Relaxed crystal structures

LiCuS (Fddd), relaxed in r2SCAN:
{"group": "Fddd", "origin": 2, "cell": {"a": 8.432, "b": 8.566, "c": 11.087}, "sites": [["Li", "16g", 0.125, 0.125, 0.4875], ["Cu", "16c", 0, 0, 0], ["S", "16f", 0.125, 0.3975, 0.125]]}

NaCuS (Pnma), relaxed in r2SCAN:
{"group": "Pnma", "cell": {"a": 9.398, "b": 5.056, "c": 5.629}, "sites": [["Na", "4c", 0.1446, 0.75, 0.477], ["Cu", "4a", 0, 0, 0], ["S", "4c", 0.1094, 0.25, 0.2492]]}

LiCuS (Pnma), relaxed in r2SCAN:
{"group": "Pnma", "cell": {"a": 8.303, "b": 4.866, "c": 5.144}, "sites": [["Li", "4c", 0.133, 0.75, 0.4854], ["Cu", "4a", 0, 0, 0], ["S", "4c", 0.1305, 0.25, 0.2771]]}

Na4Cu2S3 (C2/m), relaxed in r2SCAN:
{"group": "C2/m", "cell": {"a": 18.248, "b": 4.958, "c": 4.832, "beta": 94.56}, "sites": [["Na", "4i", 0.5876, 0, 0.0339], ["Na", "4i", 0.0867, 0, 0.5287], ["Cu", "4f", 0.25, 0.25, 0.5], ["S", "2a", 0, 0, 0], ["S", "4i", 0.6564, 0, 0.5555]]}

LiCuSe (Pnma), relaxed in r2SCAN:
{"group": "Pnma", "cell": {"a": 8.736, "b": 4.938, "c": 5.373}, "sites": [["Li", "4c", 0.1265, 0.75, 0.4841], ["Cu", "4a", 0, 0, 0], ["Se", "4c", 0.1387, 0.25, 0.2801]]}

NaCu5S3 (P6322), relaxed in PBE:
{"group": "P6_322", "cell": {"a": 6.941, "c": 7.187}, "sites": [["Na", "2b", 0, 0, 0.25], ["Cu", "6h", 0.4691, 0.9382, 0.25], ["Cu", "4f", "1/3", "2/3", -0.0473], ["S", "6g", 0.3259, 0, 0]]}

Li4Cu2S3 (P-1), relaxed in r2SCAN:
{"group": "P-1", "cell": {"a": 6.974, "b": 7.263, "c": 7.129, "alpha": 83.69, "beta": 109.47, "gamma": 120.28}, "sites": [["Li", "2i", 0.1912, 0.6671, 0.1361], ["Li", "2i", 0.2707, 0.3234, 0.3779], ["Li", "2i", 0.3438, -0.0031, 0.6438], ["Li", "2i", 0.4674, 0.6694, 0.8874], ["Cu", "1a", 0, 0, 0], ["Cu", "1g", 0, 0.5, 0.5], ["Cu", "2i", 0.9172, 0.7809, 0.288], ["S", "2i", 0.2683, 0.0054, 0.2699], ["S", "2i", 0.5502, 0.6412, 0.2534], ["S", "2i", 0.0957, 0.6728, 0.7722]]}

Li4Cu2S3 (P2/c), no spin, relaxed in r2SCAN:
{"group": "P2/c", "cell": {"a": 4.067, "b": 12.272, "c": 7.648, "beta": 126.56}, "sites": [["Li", "4g", 0.753, 0.7519, 0.5011], ["Li", "4g", 0.7404, 0.4234, 0.4877], ["Cu", "2a", 0, 0, 0], ["Cu", "2e", 0, 0.893, 0.25], ["S", "2e", 0, 0.0805, 0.25], ["S", "2e", 0, 0.7213, 0.25], ["S", "2e", 0, 0.4146, 0.25]]}

Na4Cu2S3 (C2/m), no spin, relaxed in r2SCAN:
{"group": "C2/m", "cell": {"a": 14.851, "b": 4.808, "c": 6.091, "beta": 106.94}, "sites": [["Na", "4i", 0.5317, 0, 0.2582], ["Na", "4i", 0.1639, 0, 0.9168], ["Cu", "4f", 0.25, 0.25, 0.5], ["S", "2a", 0, 0, 0], ["S", "4i", 0.3263, 0, 0.3185]]}

Na4Cu2S3 (Cm), relaxed in r2SCAN:
{"group": "Cm", "cell": {"a": 18.682, "b": 4.875, "c": 9.453, "beta": 104.86}, "sites": [["Na", "2a", 0.995, 0, 0.483], ["Na", "2a", 0.4761, 0, 0.7431], ["Na", "2a", 0.1358, 0, 0.0388], ["Na", "2a", 0.6426, 0, 0.3269], ["Na", "2a", 0.3236, 0, 0.1425], ["Na", "2a", 0.8081, 0, 0.3744], ["Na", "2a", 0.3038, 0, 0.6019], ["Na", "2a", 0.8229, 0, 0.8672], ["Cu", "4b", -0.0211, 0.2501, 0.1041], ["Cu", "4b", 0.1551, 0.2503, 0.7024], ["S", "2a", 0.5576, 0, 0.0333], ["S", "2a", 0.9003, 0, 0.1772], ["S", "2a", 0.8935, 0, 0.6531], ["S", "2a", 0.5738, 0, 0.556], ["S", "2a", 0.237, 0, 0.8489], ["S", "2a", 0.2288, 0, 0.3155]]}

LiCuS (P-1), no spin, relaxed in r2SCAN:
{"group": "P-1", "cell": {"a": 10.088, "b": 6.013, "c": 5.681, "alpha": 93.83, "beta": 67.83, "gamma": 84.87}, "sites": [["Li", "2i", 0.4725, 0.0459, 0.7703], ["Li", "2i", 0.8117, 0.4921, 0.6307], ["Li", "2i", 0.1579, 0.0187, 0.4521], ["Cu", "1a", 0, 0, 0], ["Cu", "1e", 0.5, 0.5, 0], ["Cu", "2i", 0.1677, 0.2748, 0.9155], ["Cu", "2i", 0.3377, 0.555, 0.7747], ["S", "2i", 1.0068, 0.2486, 0.2896], ["S", "2i", 0.3345, 0.2578, 0.5386], ["S", "2i", 0.3411, 0.7902, 0.0796]]}

Na4Cu2S3 (C2/m), relaxed in r2SCAN:
{"group": "C2/m", "cell": {"a": 8.093, "b": 4.881, "c": 10.456, "beta": 86.8}, "sites": [["Na", "4i", 0.3284, 0, 0.0751], ["Na", "4i", 0.9886, 0, 0.2791], ["Cu", "4f", 0.25, 0.25, 0.5], ["S", "2a", 0, 0, 0], ["S", "4i", 0.3209, 0, 0.3366]]}
